Relaxed structures: Pnma Co2Si(101) on R-3m GeSb2Te4(0001)

2 cells of Co2Si(101) on 4 of GeSb2Te4(0001), with [010] along [10-10]; the film is strained by +0.8% and +0.6% in the plane and −0.4% along its normal. The learned potential PET-MAD placed the film on the substrate, for up to three pairs of terminations. DFT then relaxed up to 6 Å on each side of the interface, with the rest of the substrate held and the rest of the film rigid, and the same atoms of each slab alone.

The strained slab of Pnma Co2Si(101) alone (48 Co and 24 Si atoms), relaxed in r2SCAN+rVV10:
72
Lattice="0 7.3783 0 -8.5197 0 0 0 0 24" pbc="T T F"
Si -6.028 2.853 6.619
Si -6.029 6.542 6.619
Co -4.315 1.008 6.898
Co -4.315 4.697 6.898
Co -1.621 1.008 7.209
Co -8.336 2.853 7.2
Si -2.912 2.853 7.155
Co -1.622 4.697 7.209
Co -8.336 6.542 7.2
Si -2.912 6.542 7.155
Co -6.586 1.008 7.701
Co -6.586 4.697 7.701
Co -4.874 2.853 8.57
Co -4.874 6.542 8.57
Si -0.077 1.008 8.804
Si -0.077 4.697 8.804
Co -3.228 1.008 9.017
Co -1.423 2.853 9.022
Co -3.228 4.697 9.017
Co -1.423 6.542 9.022
Co -7.293 2.853 9.324
Co -7.293 6.542 9.324
Si -5.551 1.008 9.7
Si -5.551 4.697 9.7
Si -3.262 2.853 10.401
Si -3.262 6.542 10.401
Co -1.523 1.008 10.729
Co -1.523 4.697 10.729
Co -7.406 1.008 11.068
Co -5.567 2.853 11.06
Co -7.406 4.697 11.068
Co -5.567 6.542 11.06
Si -0.215 2.853 11.23
Si -0.215 6.542 11.23
Co -3.893 1.008 11.569
Co -3.893 4.697 11.569
Co -2.206 2.854 12.427
Co -2.206 6.543 12.427
Si -5.862 1.008 12.769
Si -5.862 4.697 12.769
Co -0.504 1.007 12.949
Co -7.185 2.853 12.935
Co -0.504 4.697 12.949
Co -7.185 6.542 12.935
Co -4.564 2.852 13.258
Co -4.564 6.541 13.258
Si -2.802 1.009 13.58
Si -2.802 4.698 13.58
Si -0.52 2.852 14.292
Si -0.52 6.541 14.292
Co -7.277 1.008 14.674
Co -7.277 4.697 14.674
Co -4.625 1.007 14.988
Co -2.839 2.853 14.971
Co -4.625 4.696 14.988
Co -2.839 6.542 14.971
Si -5.974 2.853 15.176
Si -5.974 6.542 15.176
Co -1.188 1.008 15.436
Co -1.188 4.697 15.436
Co -7.974 2.853 16.29
Co -7.974 6.542 16.29
Co -6.263 1.008 16.78
Si -3.123 1.008 16.77
Co -4.414 2.853 16.789
Co -6.263 4.697 16.78
Si -3.123 4.698 16.77
Co -4.414 6.543 16.789
Co -1.726 2.851 17.086
Co -1.726 6.54 17.086
Si -0.032 1.009 17.37
Si -0.032 4.698 17.37

The interface (48 Co, 8 Ge, 16 Sb, 24 Si and 32 Te atoms), relaxed in r2SCAN+rVV10:
128
Lattice="0 7.3783 0 -8.5197 0 0 0 0 50.4" pbc="T T F"
Te -8.518 2.46 6.61
Te -4.258 2.46 6.61
Te -6.388 6.149 6.61
Te -2.128 6.149 6.61
Sb -6.384 1.232 8.309
Sb -2.124 1.232 8.309
Sb -8.514 4.921 8.309
Sb -4.254 4.921 8.309
Te -8.518 0.002 10.319
Te -4.258 0.002 10.319
Te -6.388 3.692 10.319
Te -2.129 3.692 10.319
Ge -4.26 2.459 11.976
Ge 0 2.459 11.976
Ge -6.39 6.149 11.976
Ge -2.13 6.149 11.976
Te -6.39 1.23 13.665
Te -2.13 1.23 13.665
Te -4.26 4.919 13.665
Te 0 4.919 13.665
Sb -4.26 0 15.673
Sb 0 0 15.673
Sb -6.39 3.689 15.673
Sb -2.13 3.689 15.673
Te -4.26 2.459 17.373
Te 0 2.459 17.373
Te -6.39 6.149 17.373
Te -2.13 6.149 17.373
Te -6.39 1.23 20.328
Te -2.13 1.23 20.328
Te -4.26 4.919 20.328
Te 0 4.919 20.328
Sb -4.26 0 22.028
Sb 0 0 22.028
Sb -6.39 3.689 22.028
Sb -2.13 3.689 22.028
Te -4.26 2.459 24.037
Te 0 2.459 24.037
Te -6.39 6.149 24.037
Te -2.13 6.149 24.037
Ge -6.39 1.23 25.726
Ge -2.13 1.23 25.726
Ge -4.26 4.919 25.726
Ge 0 4.919 25.726
Te -6.384 3.649 27.321
Te -4.204 0.026 27.424
Te -2.129 3.714 27.388
Te -8.282 7.308 27.409
Sb -0.535 2.101 29.15
Sb -2.078 7.001 29.271
Sb -5.027 2.943 29.725
Sb -5.634 5.572 30.827
Te -6.708 1.179 31.427
Te -8.268 4.868 31.508
Te -2.894 1.201 31.853
Te -2.933 4.85 31.895
Co -4.933 1.244 33.165
Co -4.954 4.972 33.21
Co -3.163 6.766 33.644
Co -3.208 3.102 33.673
Si -0.082 3.053 33.717
Co -1.301 4.936 33.728
Si -0.088 6.829 33.683
Co -1.38 1.255 33.771
Co -7.299 1.259 33.866
Co -7.303 4.934 33.914
Si -5.59 3.095 34.235
Si -5.56 6.8 34.26
Si -3.276 1.242 35.043
Si -3.238 4.941 35.043
Co -1.538 3.106 35.472
Co -1.522 6.774 35.467
Co -5.552 1.256 35.669
Co -7.356 3.103 35.737
Co -5.55 4.944 35.668
Co -7.366 6.789 35.708
Si -0.169 1.258 35.883
Si -0.174 4.939 35.907
Co -3.888 3.097 36.22
Co -3.878 6.784 36.219
Co -2.165 1.253 37.073
Co -2.17 4.946 37.091
Si -5.837 3.097 37.436
Si -5.839 6.788 37.422
Co -7.167 1.252 37.582
Co -0.485 3.096 37.619
Co -7.16 4.944 37.595
Co -0.484 6.787 37.619
Co -4.544 1.253 37.902
Co -4.547 4.942 37.9
Si -2.809 3.096 38.233
Si -2.808 6.791 38.238
Si -0.499 1.252 38.984
Si -0.499 4.941 38.984
Co -7.257 3.096 39.328
Co -7.257 6.785 39.328
Co -2.806 1.254 39.61
Co -2.806 4.944 39.61
Co -4.631 3.1 39.667
Co -4.631 6.789 39.667
Si -5.955 1.254 39.806
Si -5.955 4.943 39.806
Co -1.127 3.097 40.111
Co -1.127 6.786 40.111
Co -7.918 1.254 40.977
Co -7.918 4.943 40.977
Si -3.078 3.099 41.364
Si -3.078 6.788 41.364
Co -4.415 1.255 41.506
Co -4.415 4.944 41.506
Co -6.257 3.097 41.556
Co -6.257 6.786 41.556
Co -1.752 1.254 41.786
Co -1.752 4.944 41.786
Si -0.099 3.099 42.102
Si -0.099 6.788 42.102
Si -6.04 1.253 43.121
Si -6.04 4.942 43.121
Co -4.522 3.098 43.273
Co -4.522 6.787 43.273
Co -8.516 1.255 43.445
Co -8.516 4.944 43.445
Co -1.903 3.098 43.501
Co -1.903 6.787 43.501
Si -3.193 1.254 43.618
Si -3.193 4.943 43.618
Co -7.14 3.097 43.814
Co -7.14 6.786 43.814

The strained slab of Pnma Co2Si(101) alone (48 Co and 24 Si atoms), relaxed in r2SCAN+rVV10:
72
Lattice="0 7.3783 0 -8.5197 0 0 0 0 24" pbc="T T F"
Co -4.559 1.257 6.786
Co -4.559 4.947 6.786
Si -0.011 3.102 6.902
Si -0.01 6.791 6.902
Co -1.329 1.257 7.125
Co -1.329 4.947 7.125
Co -3.253 3.102 7.163
Co -3.253 6.791 7.164
Co -7.253 1.258 7.353
Si -5.76 3.102 7.41
Co -7.253 4.947 7.352
Si -5.761 6.791 7.409
Si -3.131 1.257 8.521
Si -3.131 4.947 8.521
Co -1.485 3.102 8.793
Co -1.485 6.791 8.793
Co -5.502 1.257 9.048
Co -5.502 4.947 9.048
Co -7.315 3.102 9.114
Co -7.315 6.791 9.114
Si -0.143 1.257 9.238
Si -0.143 4.946 9.238
Co -3.829 3.102 9.646
Co -3.829 6.791 9.646
Co -2.091 1.258 10.5
Co -2.091 4.947 10.5
Si -5.794 3.102 10.797
Si -5.794 6.791 10.797
Co -7.12 1.257 10.959
Co -0.422 3.102 10.983
Co -7.12 4.946 10.958
Co -0.422 6.791 10.983
Co -4.498 1.258 11.294
Co -4.498 4.947 11.294
Si -2.748 3.103 11.633
Si -2.748 6.792 11.633
Si -0.449 1.256 12.366
Si -0.449 4.945 12.366
Co -7.207 3.1 12.71
Co -7.207 6.789 12.71
Co -2.756 1.259 12.993
Co -4.582 3.104 13.049
Co -2.756 4.948 12.993
Co -4.582 6.793 13.049
Si -5.905 1.258 13.188
Si -5.905 4.947 13.188
Co -1.078 3.101 13.494
Co -1.078 6.79 13.494
Co -7.869 1.258 14.36
Co -7.869 4.947 14.36
Si -3.028 3.103 14.747
Si -3.028 6.792 14.747
Co -4.365 1.259 14.888
Co -6.207 3.101 14.938
Co -4.365 4.948 14.888
Co -6.207 6.79 14.938
Co -1.702 1.259 15.169
Co -1.702 4.948 15.169
Si -0.049 3.103 15.485
Si -0.049 6.792 15.485
Si -5.991 1.257 16.503
Si -5.991 4.947 16.503
Co -4.473 3.102 16.655
Co -4.473 6.791 16.655
Co -8.466 1.259 16.827
Co -8.466 4.948 16.827
Co -1.853 3.103 16.883
Co -1.853 6.792 16.883
Si -3.143 1.258 17
Si -3.143 4.947 17
Co -7.091 3.102 17.197
Co -7.091 6.791 17.197

The interface (48 Co, 8 Ge, 16 Sb, 24 Si and 32 Te atoms), relaxed in r2SCAN+rVV10:
128
Lattice="0 7.3783 0 -8.5197 0 0 0 0 51.2" pbc="T T F"
Te -8.518 2.46 6.782
Te -4.258 2.46 6.782
Te -6.388 6.149 6.782
Te -2.128 6.149 6.782
Sb -6.384 1.232 8.481
Sb -2.124 1.232 8.481
Sb -8.514 4.921 8.481
Sb -4.254 4.921 8.481
Te -8.518 0.002 10.491
Te -4.258 0.002 10.491
Te -6.388 3.692 10.491
Te -2.129 3.692 10.491
Ge -4.26 2.459 12.148
Ge 0 2.459 12.148
Ge -6.39 6.149 12.148
Ge -2.13 6.149 12.148
Te -6.39 1.23 13.836
Te -2.13 1.23 13.836
Te -4.26 4.919 13.836
Te 0 4.919 13.836
Sb -4.26 0 15.845
Sb 0 0 15.845
Sb -6.39 3.689 15.845
Sb -2.13 3.689 15.845
Te -4.26 2.459 17.545
Te 0 2.459 17.545
Te -6.39 6.149 17.545
Te -2.13 6.149 17.545
Te -6.39 1.23 20.5
Te -2.13 1.23 20.5
Te -4.26 4.919 20.5
Te 0 4.919 20.5
Sb -4.26 0 22.2
Sb 0 0 22.2
Sb -6.39 3.689 22.2
Sb -2.13 3.689 22.2
Te -4.26 2.459 24.209
Te 0 2.459 24.209
Te -6.39 6.149 24.209
Te -2.13 6.149 24.209
Ge -6.39 1.23 25.898
Ge -2.13 1.23 25.898
Ge -4.26 4.919 25.898
Ge 0 4.919 25.898
Te -0.002 0.004 27.513
Te -4.333 7.33 27.539
Te -6.372 3.715 27.633
Te -2.108 3.662 27.59
Sb -4.248 2.43 29.494
Sb -2.123 6.046 29.543
Sb -6.425 6.267 29.507
Sb -8.365 2.44 29.725
Te -4.401 4.889 31.154
Te -2.035 1.169 31.34
Te -0.107 4.9 31.338
Te -6.018 1.358 31.73
Co -3.723 1.294 33.392
Co -5.7 3.105 33.478
Si -2.467 3.192 33.514
Co -3.777 4.982 33.465
Si -2.469 6.764 33.53
Co -5.733 6.901 33.452
Co -1.156 1.293 33.736
Co -1.037 4.977 33.673
Si -7.913 3.129 34.079
Si -7.934 6.852 34.072
Si -5.603 1.302 34.833
Si -5.643 4.998 34.789
Co -3.947 3.132 35.219
Co -3.961 6.832 35.215
Co -7.963 1.3 35.479
Co -1.256 3.149 35.502
Co -7.95 4.989 35.483
Co -1.258 6.809 35.51
Si -2.616 1.292 35.625
Si -2.609 4.981 35.62
Co -6.31 3.148 35.988
Co -6.315 6.832 35.983
Co -4.586 1.296 36.876
Co -4.585 4.99 36.854
Si -8.259 3.141 37.213
Si -8.257 6.829 37.215
Co -1.085 1.293 37.349
Co -2.91 3.141 37.386
Co -1.084 4.983 37.357
Co -2.913 6.83 37.383
Co -6.956 1.298 37.681
Co -6.953 4.986 37.684
Si -5.219 3.146 38.013
Si -5.224 6.828 38.013
Si -2.929 1.297 38.755
Si -2.929 4.986 38.755
Co -1.182 3.135 39.092
Co -1.182 6.824 39.092
Co -5.223 1.298 39.395
Co -7.056 3.142 39.417
Co -5.223 4.987 39.395
Co -7.056 6.831 39.417
Si -8.397 1.294 39.561
Si -8.397 4.984 39.561
Co -3.535 3.141 39.935
Co -3.535 6.83 39.935
Co -1.863 1.296 40.762
Co -1.863 4.986 40.762
Si -5.517 3.142 41.141
Si -5.517 6.831 41.141
Co -6.842 1.297 41.27
Co -0.146 3.14 41.259
Co -6.842 4.986 41.27
Co -0.146 6.829 41.259
Co -4.21 1.298 41.609
Co -4.21 4.987 41.609
Si -2.473 3.141 41.978
Si -2.473 6.83 41.978
Si -0.258 1.297 42.553
Si -0.258 4.986 42.553
Co -6.996 3.142 43.044
Co -6.996 6.832 43.044
Co -2.481 1.297 43.3
Co -4.365 3.142 43.268
Co -2.481 4.986 43.3
Co -4.365 6.831 43.268
Si -5.686 1.298 43.463
Si -5.686 4.987 43.463
Co -0.832 3.142 43.702
Co -0.832 6.831 43.702
Co -7.744 1.299 44.448
Co -7.744 4.988 44.448

The strained slab of Pnma Co2Si(101) alone (48 Co and 24 Si atoms), relaxed in r2SCAN+rVV10:
72
Lattice="0 7.3783 0 -8.5197 0 0 0 0 25.6" pbc="T T F"
Si -2.467 3.137 7.238
Si -2.46 6.827 7.235
Co -3.755 1.29 7.395
Co -5.645 3.138 7.398
Co -3.755 4.985 7.395
Co -5.629 6.827 7.396
Co -1.113 1.295 7.616
Co -1.113 4.98 7.616
Si -7.91 3.137 7.924
Si -7.906 6.826 7.925
Si -5.653 1.294 8.676
Si -5.654 4.982 8.676
Co -3.926 3.138 9.067
Co -3.925 6.827 9.069
Co -7.949 1.293 9.342
Co -7.949 4.982 9.342
Co -1.236 3.137 9.359
Co -1.235 6.826 9.357
Si -2.591 1.293 9.478
Si -2.591 4.982 9.478
Co -6.307 3.138 9.868
Co -6.306 6.827 9.864
Co -4.567 1.294 10.713
Co -4.567 4.983 10.713
Si -8.252 3.137 11.071
Si -8.251 6.826 11.07
Co -1.074 1.291 11.215
Co -2.891 3.138 11.236
Co -1.074 4.981 11.215
Co -2.891 6.827 11.237
Co -6.944 1.293 11.549
Co -6.944 4.983 11.549
Si -5.199 3.139 11.875
Si -5.201 6.828 11.873
Si -2.911 1.294 12.615
Si -2.911 4.983 12.615
Co -1.165 3.132 12.952
Co -1.165 6.821 12.952
Co -5.205 1.295 13.254
Co -7.039 3.139 13.277
Co -5.205 4.985 13.254
Co -7.039 6.829 13.277
Si -8.379 1.292 13.421
Si -8.379 4.981 13.421
Co -3.518 3.138 13.795
Co -3.518 6.827 13.795
Co -1.845 1.293 14.622
Co -1.845 4.983 14.622
Si -5.499 3.139 15.001
Si -5.499 6.828 15.001
Co -6.824 1.294 15.13
Co -0.129 3.137 15.119
Co -6.824 4.983 15.13
Co -0.129 6.827 15.119
Co -4.192 1.295 15.469
Co -4.192 4.984 15.469
Si -2.455 3.138 15.838
Si -2.455 6.827 15.838
Si -0.24 1.294 16.413
Si -0.24 4.983 16.413
Co -6.979 3.139 16.903
Co -6.979 6.829 16.903
Co -4.347 3.139 17.127
Co -4.347 6.828 17.127
Co -2.463 1.294 17.16
Co -2.463 4.983 17.16
Si -5.668 1.295 17.322
Si -5.668 4.984 17.322
Co -0.814 3.139 17.562
Co -0.814 6.828 17.562
Co -7.727 1.296 18.308
Co -7.727 4.985 18.308
